Relaxed point defects in N3Ni10In5Pd5 (P4/mmm)

Each is one defect in a periodic cell, named by the atoms that it adds and removes. Nearby atoms may have rearranged, and its site needn't be the most stable one. Unless it was free, the lattice is the bulk crystal's, which may come from another functional.

One N vacancy (In25N14Ni50Pd25), relaxed in r2SCAN:
114
Lattice="7.73 -3.865 0 3.865 7.73 0 19.3249 11.5949 19.6767" pbc="T T T"
N 5.804 -1.928 0
Ni 7.705 -1.929 0
Ni 1.93 -0.024 -0.001
Ni 5.797 0 0
Ni 9.665 0.024 0.001
Ni 3.89 1.929 0
N 5.791 1.928 0
Ni 7.727 1.939 0
N 9.666 1.926 0
Ni 5.802 3.868 0
Ni 9.658 3.862 0
Ni 3.865 5.797 0
N 5.793 5.804 0
Ni 7.733 5.791 0
Ni 9.663 -1.933 1.902
In 7.761 -0.028 1.877
Ni 5.8 1.923 1.91
Ni 9.67 1.934 1.909
In 3.838 3.834 1.876
In 7.73 3.864 1.914
In 11.623 3.895 1.876
Ni 5.792 5.794 1.909
Ni 9.66 5.802 1.91
In 7.699 7.757 1.876
Ni 9.662 -0.004 3.799
N 5.798 1.928 3.796
Ni 7.728 1.925 3.803
N 9.666 1.933 3.796
Ni 11.595 1.931 3.802
Ni 5.791 3.866 3.804
Ni 9.669 3.862 3.804
Ni 13.527 3.868 3.799
N 5.794 5.796 3.796
Ni 7.732 5.803 3.802
N 9.662 5.8 3.796
Ni 11.599 5.796 3.798
N 13.528 5.796 3.782
Ni 9.663 7.729 3.803
Ni 7.726 9.662 3.797
Ni 13.528 5.796 5.643
Ni 9.661 1.928 5.656
Ni 13.529 1.937 5.655
Ni 9.667 5.797 5.656
Ni 9.658 9.663 5.655
In 7.73 3.865 5.791
In 11.594 3.862 5.793
In 15.463 3.863 5.792
In 11.593 7.731 5.792
In 15.461 7.732 5.793
Pd 15.461 1.932 7.722
Pd 9.662 3.864 7.721
Pd 13.528 3.864 7.719
Pd 11.596 5.796 7.718
Pd 15.46 5.798 7.718
Pd 9.663 7.73 7.723
Pd 13.527 7.729 7.719
Pd 17.393 7.731 7.721
Pd 11.594 9.663 7.721
Pd 15.459 9.662 7.724
In 15.461 3.865 9.838
Pd 9.665 5.798 9.838
Pd 13.528 5.796 9.838
Pd 17.392 5.799 9.838
In 11.595 7.73 9.838
In 15.459 7.73 9.838
In 19.325 7.73 9.84
Pd 13.525 9.662 9.838
Pd 17.392 9.662 9.838
In 15.46 11.595 9.837
Pd 15.46 5.797 11.958
Pd 19.324 5.799 11.959
Pd 13.527 7.73 11.953
Pd 17.392 7.731 11.958
Pd 21.258 7.731 11.955
Pd 15.459 9.663 11.955
Pd 19.326 9.663 11.953
Pd 17.392 11.594 11.955
Pd 21.258 11.596 11.958
Pd 15.461 13.527 11.956
In 15.457 7.732 13.884
In 19.326 7.733 13.884
In 15.46 11.595 13.885
In 19.324 11.593 13.884
In 23.192 11.594 13.884
Ni 21.253 5.798 14.021
Ni 17.391 9.658 14.021
Ni 21.259 9.667 14.021
Ni 17.396 13.526 14.021
Ni 21.256 13.529 14.034
Ni 23.188 5.792 15.875
Ni 21.251 7.733 15.872
N 17.396 9.664 15.881
Ni 19.325 9.663 15.875
N 21.254 9.662 15.88
Ni 23.192 9.67 15.874
N 25.122 9.666 15.88
Ni 17.399 11.594 15.873
Ni 21.257 11.599 15.878
Ni 25.122 11.596 15.873
Ni 19.328 13.528 15.879
N 21.257 13.528 15.895
Ni 23.186 13.529 15.878
N 25.123 13.525 15.88
Ni 21.258 15.457 15.878
In 23.19 7.731 17.763
Ni 21.25 9.661 17.767
Ni 25.119 9.671 17.767
In 19.352 11.626 17.801
In 23.159 11.623 17.8
In 27.086 11.568 17.8
Ni 21.257 13.528 17.775
Ni 25.125 13.523 17.767
In 23.162 15.43 17.801
Ni 21.263 17.396 17.767
